Relaxed structures from a DFT study of an O vacancy holding one H in amorphous In-Ga-Zn oxide (In:Ga:Zn = 5:1:3)

They can include metastable forms and reference structures, such as a clean host or a free molecule. Learned potentials proposed many of the starting structures, and made any amorphous part.

A periodic cell (Ga8HIn40O95Zn24, charge +1), relaxed in r2SCAN:
168
Lattice="12.8931 0 0 0 12.8931 0 0 0 12.8931" pbc="T T T"
Zn 11.642 6.394 0.037
O 7.681 3.074 0.158
O 4.151 10.013 0.17
O 7.285 10.799 0.191
Zn 9.27 1.899 0.416
O 5.883 7.903 0.359
O 12.057 8.394 0.377
In 1.514 4.783 0.693
O 4.286 2.624 0.936
In 6.242 1.638 0.979
O 12.403 2.935 1.022
O 3.384 5.827 0.96
O 9.025 8.414 0.978
In 3.856 7.876 1.169
Zn 0.614 7.79 1.392
O 8.264 0.649 1.477
O 9.72 5.597 1.485
In 10.844 9.729 1.643
Zn 1.014 11.768 1.563
O 6.226 5.446 1.663
O 12.729 5.798 1.652
Zn 7.183 8.86 1.677
Zn 4.524 11.206 1.678
In 8.002 4.272 1.896
O 5.508 12.825 1.908
Zn 2.865 1.861 2.044
O 9.689 2.904 2.116
In 7.54 11.68 2.141
O 1.287 0.734 2.166
In 4.453 4.365 2.212
Ga 12.592 1.655 2.399
O 2.326 3.739 2.364
In 11.26 4.332 2.389
Ga 9.415 7.171 2.352
O 2.074 8.069 2.503
O 12.605 10.678 2.525
O 2.725 11.191 2.536
O 6.031 10.189 2.567
O 11.262 0.458 2.772
O 6.42 2.905 2.824
O 9.336 10.675 2.816
O 4.686 7.868 3.116
O 10.776 8.058 3.224
O 7.916 7.797 3.267
In 9.267 1.164 3.392
In 6.249 6.549 3.575
O 12.506 2.987 3.701
In 1.507 9.802 3.665
O 3.77 1.429 3.754
Zn 1.253 4.118 3.869
O 7.815 5.101 3.913
Zn 5.556 0.467 3.963
O 7.423 12.88 4.003
O 4.519 5.315 4.176
O 10.86 5.314 4.214
In 2.739 12.519 4.192
In 2.935 7.032 4.251
Zn 9.333 9.287 4.322
In 11.637 11.889 4.298
In 5.201 9.635 4.423
In 12.156 6.855 4.536
O 1.171 5.851 4.631
In 7.053 3.264 4.83
O 0.419 8.514 4.78
O 3.175 9.143 4.948
O 0.966 11.515 4.902
O 4.599 11.663 4.915
O 9.073 2.593 4.996
O 9.81 12.848 5.129
O 7.336 9.949 5.186
O 10.795 10.228 5.293
Zn 10.357 3.998 5.494
Zn 8.486 5.95 5.495
Zn 0.065 2.376 5.643
O 1.745 3.269 5.598
O 5.951 7.623 5.63
In 3.648 2.348 5.703
In 8.056 11.827 5.719
O 12.26 0.597 5.845
O 5.766 1.879 5.79
O 8.87 7.748 6.119
O 2.818 0.468 6.162
O 6.868 4.755 6.376
O 3.128 6.7 6.392
In 12.344 9.367 6.364
In 5.051 5.865 6.491
Ga 7.281 8.63 6.479
Zn 2.025 5.021 6.567
In 10.294 1.243 6.708
O 11.755 7.319 6.711
O 11.514 3.055 6.799
Zn 2.924 8.64 6.833
O 3.936 4.002 6.947
O 9.559 5.09 6.926
In 0.933 12.549 6.893
In 4.209 11.87 7.095
O 6.415 12.121 7.108
O 12.457 11.025 7.643
O 9.026 11.658 7.627
O 1.163 8.705 7.684
O 4.321 9.757 7.657
In 6.474 1.296 7.772
O 8.558 1.972 7.756
In 9.935 7.137 7.875
In 8.028 4.215 8.092
Zn 11.854 4.271 8.209
O 0.866 5.108 8.177
O 7.245 9.184 8.209
O 2.293 11.6 8.17
O 1.105 1.273 8.338
O 4.574 0.62 8.509
In 0.094 7.045 8.468
O 5.192 5.762 8.614
Ga 4.645 4 8.663
In 10.636 10.965 8.697
O 10.974 0.762 8.806
O 6.276 3.173 8.948
In 7.336 11.222 8.856
O 10.648 8.862 9.031
Zn 2.859 1.234 9.089
O 11.225 5.843 9.127
O 8.336 6.302 9.067
In 1.053 10.231 9.163
Ga 12.573 1.454 9.38
Ga 4.422 9.674 9.461
O 7.196 0.342 9.641
O 3.276 3.257 9.648
Zn 7.206 7.812 9.604
In 9.097 1.205 9.801
O 12.518 3.244 9.921
O 8.793 3.485 10.066
In 1.516 4.42 10.153
O 5.582 10.994 10.217
O 2.592 6.271 10.258
Zn 4.507 6.38 10.302
O 0.339 8.207 10.256
O 5.253 8.21 10.314
O 12.232 10.83 10.338
Zn 5.298 0.24 10.448
O 2.789 9.863 10.37
O 9.475 11.814 10.383
In 9.658 5.4 10.6
O 3.296 0.778 11.018
In 6.927 3.612 11.149
O 7.901 8.977 11.077
O 12.828 0.814 11.204
In 11.415 8.931 11.153
Ga 1.481 7.229 11.326
O 5.138 4.751 11.454
In 11.251 12.287 11.545
Zn 1.702 0.113 11.63
O 10.416 7.091 11.594
O 10.261 1.371 11.747
O 5.772 1.792 11.655
In 3.862 2.802 11.742
O 7.833 5.735 11.799
In 11.939 2.812 11.925
H 10.818 4.34 11.937
O 0.464 5.78 11.902
In 5.99 9.596 11.929
Zn 8.741 10.649 11.863
O 1.824 3.392 12.02
Zn 8.576 7.521 12.241
Ga 2.539 10.038 12.179
O 10.594 10.597 12.576
O 1.4 11.405 12.595
Zn 6.076 6.02 12.703
O 2.098 8.284 12.694

A periodic cell (Ga8HIn40O95Zn24, charge +1), relaxed in HSE06:
168
Lattice="12.8931 0 0 0 12.8931 0 0 0 12.8931" pbc="T T T"
O 7.681 3.078 0.18
O 4.154 10.01 0.168
O 7.287 10.769 0.207
Zn 9.259 1.887 0.431
O 5.876 7.893 0.374
O 12.063 8.405 0.366
In 1.485 4.788 0.665
O 3.327 5.878 0.944
In 6.257 1.651 1.006
O 4.322 2.663 0.974
O 12.349 2.948 0.967
O 9.045 8.401 0.984
In 3.852 7.906 1.172
Zn 0.631 7.794 1.372
O 8.279 0.622 1.486
O 9.673 5.57 1.534
O 12.718 5.797 1.615
In 10.847 9.725 1.638
Zn 1.018 11.775 1.571
O 6.207 5.383 1.684
Zn 7.193 8.868 1.68
Zn 4.525 11.216 1.678
O 5.518 12.835 1.906
O 1.257 0.779 1.996
In 8.001 4.227 1.955
Zn 2.862 1.871 2.052
O 9.705 2.885 2.131
In 7.539 11.676 2.145
In 4.36 4.446 2.164
Ga 12.574 1.664 2.338
O 2.296 3.753 2.33
In 11.253 4.336 2.372
Ga 9.402 7.163 2.361
O 2.076 8.107 2.501
O 12.603 10.679 2.524
O 6.025 10.198 2.576
O 2.728 11.216 2.559
O 11.265 0.471 2.801
O 9.32 10.647 2.789
O 6.573 2.785 2.88
O 4.685 7.871 3.113
O 7.886 7.772 3.248
O 10.761 8.05 3.232
In 9.254 1.163 3.403
O 12.53 2.984 3.648
In 6.228 6.531 3.56
In 1.495 9.817 3.665
O 3.749 1.41 3.762
Zn 5.589 0.511 3.948
Zn 1.25 4.14 3.857
O 7.781 5.095 3.948
O 7.44 12.851 4.01
O 4.483 5.325 4.132
O 10.922 5.3 4.203
In 2.935 7.055 4.245
In 2.794 12.482 4.241
Zn 9.356 9.302 4.311
In 11.649 11.919 4.315
In 5.206 9.636 4.417
In 12.16 6.868 4.537
O 1.178 5.881 4.605
O 0.405 8.534 4.774
In 7.073 3.25 4.87
O 3.178 9.15 4.94
O 0.98 11.541 4.889
O 9.09 2.593 5.011
O 4.618 11.646 4.951
O 7.328 9.952 5.197
O 9.806 12.861 5.159
O 10.819 10.249 5.275
Zn 10.345 4.034 5.493
Zn 8.399 5.965 5.543
Zn 0.047 2.389 5.588
O 1.745 3.278 5.58
O 5.966 7.595 5.632
In 3.636 2.345 5.699
In 8.058 11.825 5.734
O 5.755 1.883 5.801
O 12.271 0.604 5.856
O 8.857 7.752 6.14
O 2.831 0.472 6.183
O 6.839 4.737 6.403
O 3.136 6.704 6.375
In 12.338 9.371 6.361
In 5.043 5.87 6.501
Ga 7.273 8.636 6.482
Zn 2.033 5.024 6.564
In 10.297 1.286 6.698
O 11.748 7.33 6.705
O 11.522 3.076 6.779
Zn 2.919 8.65 6.831
O 3.933 3.996 6.936
O 9.517 5.089 6.923
In 0.932 12.548 6.893
In 4.208 11.86 7.115
O 6.417 12.134 7.113
O 12.439 11.017 7.641
O 9.006 11.587 7.636
O 1.148 8.693 7.679
O 4.324 9.752 7.676
In 6.461 1.289 7.785
O 8.545 1.961 7.757
In 9.934 7.123 7.864
In 8.018 4.202 8.103
O 2.279 11.537 8.103
Zn 11.896 4.256 8.217
O 0.881 5.127 8.193
O 7.212 9.186 8.209
O 1.116 1.211 8.385
O 4.574 0.592 8.536
In 0.074 7.046 8.463
Ga 4.65 3.991 8.648
O 5.181 5.75 8.608
In 10.623 10.924 8.693
O 10.963 0.81 8.796
In 7.31 11.216 8.845
O 6.27 3.16 8.945
O 10.649 8.84 9.034
Zn 2.877 1.259 9.128
O 11.215 5.83 9.103
O 8.338 6.306 9.058
In 1.05 10.22 9.146
Ga 12.574 1.442 9.391
Ga 4.427 9.664 9.476
O 7.204 0.329 9.641
Zn 7.216 7.825 9.607
O 3.291 3.263 9.651
In 9.093 1.19 9.785
O 12.549 3.234 9.932
O 8.774 3.493 10.064
In 1.541 4.427 10.165
O 0.343 8.192 10.244
O 5.591 10.978 10.232
O 2.611 6.265 10.268
Zn 4.524 6.365 10.307
O 5.253 8.207 10.332
O 12.237 10.811 10.328
O 2.784 9.875 10.36
O 9.495 11.805 10.373
Zn 5.305 0.244 10.469
In 9.644 5.416 10.576
O 3.29 0.807 11.059
In 11.434 8.928 11.147
O 7.903 8.972 11.089
O 12.796 0.81 11.214
In 6.94 3.608 11.172
Ga 1.501 7.236 11.312
O 5.167 4.747 11.472
In 11.247 12.271 11.522
O 10.432 7.089 11.573
Zn 1.687 0.161 11.691
O 10.227 1.359 11.733
O 5.783 1.798 11.677
In 3.894 2.817 11.763
O 7.848 5.744 11.786
In 11.853 2.808 11.89
H 10.788 4.35 11.907
O 0.478 5.787 11.874
In 5.998 9.577 11.939
Zn 8.747 10.64 11.872
O 1.889 3.428 12.02
Zn 8.606 7.522 12.243
Ga 2.547 10.049 12.167
O 10.606 10.599 12.57
O 1.427 11.412 12.6
Zn 6.125 6.011 12.733
O 2.1 8.298 12.679
Zn 11.673 6.408 12.891

A periodic cell (Ga8In40O96Zn24), relaxed in r2SCAN:
168
Lattice="12.8931 0 0 0 12.8931 0 0 0 12.8931" pbc="T T T"
O 7.647 3.09 0.169
O 4.157 10.053 0.155
O 7.275 10.811 0.186
Zn 9.268 1.95 0.393
O 5.849 7.916 0.366
O 12.03 8.344 0.364
In 1.531 4.77 0.688
O 4.272 2.62 0.934
In 6.237 1.641 0.973
O 3.391 5.82 0.96
O 8.992 8.426 0.982
O 12.454 2.863 1.051
In 3.827 7.878 1.171
Zn 0.561 7.709 1.387
O 8.261 0.662 1.46
O 9.617 5.608 1.564
O 12.755 5.767 1.621
In 10.845 9.702 1.631
Zn 1.011 11.758 1.565
O 6.206 5.457 1.675
Zn 7.156 8.867 1.673
Zn 4.52 11.213 1.682
In 7.982 4.276 1.915
O 5.502 12.832 1.905
Zn 2.858 1.865 2.053
O 9.677 2.897 2.113
In 7.544 11.689 2.13
In 4.452 4.356 2.225
O 1.308 0.701 2.261
In 11.243 4.335 2.276
Ga 12.599 1.635 2.443
O 2.332 3.739 2.383
Ga 9.38 7.193 2.37
O 2.035 8.046 2.492
O 12.596 10.668 2.515
O 2.72 11.166 2.533
O 6.025 10.204 2.575
O 11.259 0.439 2.782
O 6.393 2.912 2.833
O 9.339 10.683 2.807
O 4.665 7.882 3.114
O 10.751 8.068 3.235
O 7.884 7.83 3.285
In 9.267 1.165 3.38
In 6.23 6.563 3.578
O 12.487 2.977 3.72
In 1.481 9.786 3.655
O 3.773 1.431 3.756
Zn 1.212 4.119 3.861
O 7.775 5.106 3.938
Zn 5.544 0.462 3.96
O 7.413 12.882 3.996
O 4.505 5.328 4.185
O 10.889 5.28 4.155
In 2.918 7.03 4.248
In 2.707 12.527 4.169
Zn 9.307 9.3 4.315
In 11.62 11.873 4.3
In 5.184 9.64 4.424
In 12.139 6.839 4.528
O 1.166 5.849 4.636
In 7.044 3.26 4.841
O 0.38 8.516 4.774
O 3.152 9.141 4.943
O 0.948 11.51 4.888
O 4.578 11.665 4.906
O 9.064 2.594 4.986
O 9.796 12.851 5.126
O 7.32 9.955 5.196
O 10.765 10.227 5.305
Zn 10.361 4.006 5.457
Zn 8.443 5.945 5.521
Zn 0.053 2.373 5.641
O 1.735 3.269 5.595
O 5.934 7.632 5.636
In 3.633 2.347 5.701
In 8.041 11.836 5.72
O 12.246 0.592 5.847
O 5.753 1.875 5.793
O 2.801 0.465 6.148
O 8.846 7.739 6.134
O 6.848 4.745 6.394
O 3.118 6.703 6.392
In 12.299 9.34 6.377
In 5.037 5.866 6.488
Ga 7.268 8.635 6.49
Zn 2.009 5.026 6.562
In 10.281 1.253 6.7
O 11.741 7.281 6.685
O 11.502 3.059 6.791
Zn 2.905 8.641 6.83
O 3.923 4.002 6.946
O 9.547 5.075 6.907
In 0.922 12.536 6.88
In 4.196 11.869 7.084
O 6.403 12.119 7.114
O 4.32 9.748 7.645
O 12.45 11.022 7.631
O 9.016 11.655 7.618
O 8.542 1.97 7.744
O 1.141 8.694 7.668
In 6.462 1.297 7.775
In 9.929 7.113 7.879
In 8.021 4.222 8.107
O 2.286 11.568 8.137
Zn 11.86 4.263 8.211
O 0.865 5.115 8.176
O 7.24 9.181 8.223
O 1.095 1.245 8.337
O 4.555 0.623 8.5
In 0.066 7.046 8.47
O 5.204 5.758 8.607
Ga 4.634 4.004 8.66
In 10.629 10.96 8.682
O 10.957 0.763 8.803
O 6.255 3.167 8.949
O 10.716 8.856 8.946
In 7.343 11.223 8.868
Zn 2.85 1.263 9.083
O 11.227 5.838 9.115
O 8.339 6.278 9.07
In 1.04 10.22 9.15
Ga 12.56 1.456 9.372
Ga 4.422 9.674 9.45
O 7.19 0.346 9.64
O 3.26 3.268 9.646
Zn 7.222 7.793 9.616
In 9.085 1.228 9.802
O 12.526 3.239 9.906
O 8.76 3.463 10.061
In 1.505 4.454 10.166
O 2.624 6.305 10.191
O 0.362 8.227 10.248
O 5.572 11.002 10.207
Zn 4.533 6.38 10.299
O 5.251 8.217 10.31
O 12.222 10.834 10.334
Zn 5.289 0.242 10.441
O 2.787 9.878 10.36
O 9.453 11.779 10.366
In 9.685 5.36 10.655
O 3.291 0.778 11.007
O 7.879 8.986 11.077
O 12.819 0.799 11.187
In 6.916 3.636 11.155
In 11.439 8.94 11.163
Ga 1.549 7.268 11.29
O 5.111 4.749 11.458
O 10.372 7.185 11.507
In 11.222 12.292 11.533
Zn 1.691 0.118 11.607
O 5.764 1.794 11.65
O 10.247 1.353 11.736
In 3.857 2.803 11.737
O 7.775 5.763 11.769
In 11.974 2.8 11.941
O 0.576 5.802 11.858
In 5.98 9.603 11.924
Zn 8.742 10.627 11.872
O 1.816 3.372 12.018
O 10.836 4.478 12.175
Zn 8.582 7.518 12.237
Ga 2.547 10.063 12.171
O 10.595 10.604 12.581
O 1.401 11.42 12.595
Zn 6.059 6.031 12.715
Zn 11.639 6.228 12.746
O 2.121 8.308 12.684

A periodic cell (Ga8HIn40O95Zn24, charge +1), relaxed in r2SCAN:
168
Lattice="12.8931 0 0 0 12.8931 0 0 0 12.8931" pbc="T T T"
O 7.697 3.111 0.133
O 7.227 10.96 0.085
Zn 11.565 6.433 0.153
O 4.132 9.989 0.183
O 5.866 7.914 0.345
Zn 9.34 1.952 0.397
O 12.04 8.38 0.413
H 12.154 12.731 0.472
In 1.448 4.8 0.732
O 4.243 2.627 0.921
In 6.25 1.653 0.953
O 3.338 5.823 0.961
O 8.91 8.429 0.982
O 12.361 2.986 1.066
In 3.847 7.867 1.177
O 8.279 0.687 1.437
O 9.728 5.619 1.449
Zn 0.605 7.816 1.423
Zn 0.837 11.88 1.488
In 10.809 9.755 1.623
O 6.196 5.46 1.676
Zn 7.094 8.801 1.746
Zn 4.462 11.253 1.656
O 12.694 5.827 1.767
In 7.964 4.274 1.899
O 5.486 12.851 1.889
Zn 2.839 1.877 2.061
O 9.657 2.942 2.149
In 7.518 11.699 2.08
In 4.416 4.369 2.203
O 1.246 0.781 2.306
Ga 9.381 7.199 2.308
O 2.281 3.748 2.365
Ga 12.542 1.712 2.478
In 11.202 4.374 2.455
O 2.076 8.09 2.516
O 6 10.214 2.514
O 12.561 10.705 2.538
O 2.652 11.252 2.494
O 6.409 2.906 2.818
O 9.291 10.676 2.797
O 11.216 0.528 2.868
O 4.7 7.877 3.116
O 10.745 8.078 3.193
O 7.901 7.748 3.3
In 9.217 1.172 3.399
In 6.216 6.514 3.642
In 1.48 9.853 3.632
O 3.763 1.47 3.761
O 12.431 3.083 3.754
Zn 1.228 4.155 3.877
O 7.803 5.087 3.922
Zn 5.541 0.482 3.953
O 7.41 12.868 3.972
O 4.452 5.311 4.166
In 2.677 12.574 4.152
O 10.72 5.432 4.276
In 2.922 7.053 4.26
Zn 9.351 9.307 4.318
In 11.625 11.93 4.32
In 5.164 9.687 4.382
In 12.156 6.912 4.51
O 1.135 5.887 4.648
In 7.037 3.271 4.845
O 0.412 8.569 4.783
O 3.159 9.165 4.929
O 0.944 11.531 4.939
O 4.555 11.701 4.877
O 9.07 2.6 5.02
Zn 8.824 6.081 5.21
O 7.244 9.963 5.162
O 9.765 12.849 5.169
O 10.791 10.263 5.281
Zn 10.358 3.995 5.529
O 1.75 3.303 5.577
O 5.929 7.569 5.635
Zn 0.088 2.422 5.742
In 3.649 2.365 5.721
In 8.039 11.811 5.718
O 12.235 0.656 5.822
O 5.755 1.854 5.785
O 8.91 7.86 6.018
O 2.798 0.472 6.149
O 6.732 4.647 6.406
O 3.103 6.723 6.406
Ga 7.253 8.608 6.419
In 12.337 9.437 6.371
In 5.02 5.856 6.541
Zn 2.002 5.036 6.585
In 10.254 1.289 6.692
O 11.744 7.381 6.699
O 11.501 3.104 6.846
Zn 2.879 8.666 6.808
O 9.504 5.18 6.863
In 0.901 12.612 6.893
O 3.871 4.004 7
In 4.211 11.939 7.062
O 6.41 12.153 7.086
O 1.144 8.786 7.713
O 4.185 9.867 7.664
O 12.449 11.09 7.663
O 8.999 11.577 7.675
In 6.501 1.328 7.787
O 8.555 2.032 7.795
In 9.897 7.238 7.816
In 7.995 4.262 8.031
O 7.122 9.179 8.139
O 1.077 1.506 8.165
O 0.814 5.154 8.179
Zn 11.792 4.335 8.251
O 2.232 11.863 8.374
O 4.583 0.672 8.475
In 0.061 7.102 8.46
O 10.963 0.792 8.714
Ga 4.613 3.989 8.703
O 5.128 5.766 8.66
In 10.658 11.083 8.796
In 7.271 11.205 8.818
Zn 2.775 1.075 9.031
O 6.26 3.194 8.988
O 8.253 6.413 8.956
O 10.614 8.925 9.033
O 11.151 5.92 9.108
In 1.03 10.316 9.193
Ga 12.551 1.531 9.251
Ga 4.372 9.705 9.459
O 7.24 0.34 9.643
Zn 7.095 7.86 9.574
O 3.24 3.266 9.701
In 9.171 1.235 9.868
O 12.451 3.289 9.978
O 8.795 3.612 10.055
In 1.477 4.395 10.117
O 5.545 11.015 10.189
O 2.525 6.223 10.344
Zn 4.443 6.386 10.343
O 0.285 8.171 10.281
O 5.186 8.234 10.314
Zn 5.321 0.27 10.425
O 2.749 9.861 10.374
O 12.236 10.83 10.392
In 9.508 5.562 10.479
O 9.633 12.013 10.518
O 0.093 0.742 10.932
O 3.326 0.762 10.966
O 7.86 9.057 11.014
In 6.903 3.634 11.132
In 11.359 8.918 11.142
Ga 1.379 7.181 11.374
O 5.096 4.749 11.484
Zn 1.778 12.822 11.483
O 10.367 7.049 11.639
O 10.416 1.582 11.743
O 5.767 1.808 11.66
In 3.82 2.768 11.734
O 7.756 5.833 11.735
Zn 8.707 10.772 11.804
In 11.396 12.255 11.794
In 5.973 9.638 11.936
In 12.414 2.51 11.984
O 1.677 3.318 12.043
O 0.354 5.749 11.989
Zn 8.509 7.615 12.207
Ga 2.525 9.976 12.192
O 10.497 10.415 12.508
O 1.432 11.36 12.592
Zn 6.037 6.024 12.71
O 2.069 8.238 12.707

A periodic cell (Ga8HIn40O95Zn24, charge +1), relaxed in HSE06:
168
Lattice="12.8931 0 0 0 12.8931 0 0 0 12.8931" pbc="T T T"
O 7.691 3.123 0.146
Zn 11.562 6.439 0.147
O 7.229 10.943 0.087
O 4.128 9.995 0.177
Zn 9.336 1.955 0.39
O 5.843 7.906 0.359
O 12.04 8.373 0.427
H 12.034 12.773 0.442
In 1.39 4.779 0.704
O 4.27 2.671 0.948
O 3.254 5.876 0.93
In 6.27 1.665 0.97
O 12.332 2.997 1.022
O 8.907 8.421 0.99
In 3.833 7.896 1.181
O 8.304 0.662 1.426
Zn 0.614 7.791 1.427
O 9.699 5.603 1.482
Zn 0.882 11.872 1.525
In 10.821 9.751 1.614
Zn 4.476 11.266 1.643
O 6.171 5.391 1.697
O 12.678 5.816 1.761
Zn 7.086 8.788 1.763
In 7.964 4.23 1.949
O 5.496 12.867 1.881
Zn 2.845 1.892 2.077
In 4.306 4.465 2.131
In 7.533 11.693 2.07
O 1.228 0.811 2.214
O 9.678 2.932 2.152
O 2.243 3.761 2.33
Ga 9.371 7.197 2.309
Ga 12.529 1.723 2.434
In 11.191 4.38 2.459
O 2.079 8.116 2.524
O 6.005 10.227 2.51
O 12.566 10.711 2.539
O 2.674 11.26 2.528
O 9.293 10.643 2.778
O 11.217 0.545 2.892
O 6.595 2.761 2.876
O 4.709 7.886 3.112
O 10.739 8.069 3.199
O 7.877 7.702 3.29
In 9.2 1.175 3.396
In 6.19 6.486 3.641
In 1.477 9.862 3.643
O 12.445 3.092 3.715
O 3.752 1.46 3.772
Zn 5.583 0.528 3.932
Zn 1.23 4.176 3.871
O 7.772 5.073 3.952
O 7.434 12.829 3.964
O 4.399 5.321 4.102
In 2.731 12.551 4.19
O 10.731 5.443 4.279
In 2.929 7.068 4.26
Zn 9.417 9.312 4.316
In 11.638 11.963 4.332
In 5.162 9.708 4.362
In 12.159 6.92 4.522
O 1.137 5.913 4.635
O 0.401 8.584 4.78
In 7.064 3.251 4.885
O 3.171 9.166 4.929
O 0.97 11.553 4.933
O 4.573 11.699 4.902
O 9.093 2.592 5.03
Zn 8.819 6.121 5.18
O 7.197 9.968 5.177
O 9.758 12.856 5.191
O 10.834 10.291 5.274
Zn 10.34 4.021 5.544
O 1.753 3.307 5.562
O 5.965 7.502 5.644
Zn 0.07 2.438 5.695
In 3.647 2.362 5.723
In 8.04 11.8 5.72
O 12.247 0.66 5.826
O 5.75 1.848 5.794
O 8.923 7.897 6.007
O 2.819 0.474 6.169
O 6.691 4.591 6.443
O 3.125 6.719 6.393
Ga 7.248 8.603 6.407
In 12.348 9.442 6.373
Zn 2.013 5.035 6.588
In 5.027 5.851 6.575
In 10.256 1.314 6.681
O 11.744 7.397 6.699
O 11.503 3.123 6.832
O 9.452 5.202 6.843
Zn 2.885 8.665 6.812
In 0.907 12.618 6.891
O 3.867 3.994 7.001
In 4.229 11.939 7.072
O 6.425 12.169 7.085
O 1.138 8.781 7.718
O 4.17 9.881 7.687
O 12.447 11.088 7.661
O 8.991 11.514 7.679
In 6.504 1.327 7.799
O 8.553 2.03 7.8
In 9.892 7.233 7.797
In 7.985 4.261 8.039
O 7.092 9.179 8.122
O 1.085 1.482 8.179
O 0.828 5.178 8.194
Zn 11.827 4.327 8.263
O 2.223 11.856 8.359
O 4.6 0.645 8.495
In 0.039 7.107 8.465
O 10.96 0.819 8.693
Ga 4.616 3.968 8.701
O 5.115 5.745 8.673
In 10.654 11.044 8.787
In 7.253 11.198 8.799
O 8.252 6.44 8.939
Zn 2.783 1.038 9.044
O 6.253 3.174 9
O 10.62 8.905 9.032
O 11.134 5.916 9.08
Ga 12.552 1.522 9.245
In 1.037 10.32 9.177
Ga 4.369 9.711 9.478
O 7.262 0.325 9.641
Zn 7.089 7.881 9.569
O 3.253 3.27 9.718
In 9.182 1.211 9.854
O 12.479 3.283 9.969
O 8.762 3.66 10.038
In 1.499 4.388 10.118
O 5.559 11.005 10.196
O 0.284 8.146 10.282
O 5.174 8.236 10.327
Zn 5.339 0.273 10.44
O 2.527 6.206 10.374
Zn 4.444 6.372 10.358
O 2.74 9.885 10.376
O 12.25 10.804 10.38
In 9.486 5.59 10.455
O 9.665 11.999 10.507
O 0.074 0.742 10.931
O 3.322 0.775 10.989
O 7.85 9.057 11.018
In 6.904 3.632 11.144
In 11.372 8.899 11.134
Ga 1.383 7.177 11.384
O 5.114 4.744 11.508
Zn 1.763 12.864 11.524
O 10.371 7.043 11.624
O 10.376 1.632 11.694
O 5.769 1.811 11.681
In 3.832 2.77 11.748
O 7.759 5.857 11.722
Zn 8.713 10.758 11.805
In 11.404 12.213 11.771
In 5.976 9.625 11.945
In 12.37 2.502 11.957
O 1.679 3.318 12.033
O 0.342 5.757 11.99
Zn 8.526 7.626 12.207
Ga 2.516 9.99 12.19
O 10.506 10.376 12.489
O 1.442 11.381 12.613
Zn 6.083 6.014 12.74
O 2.058 8.259 12.702
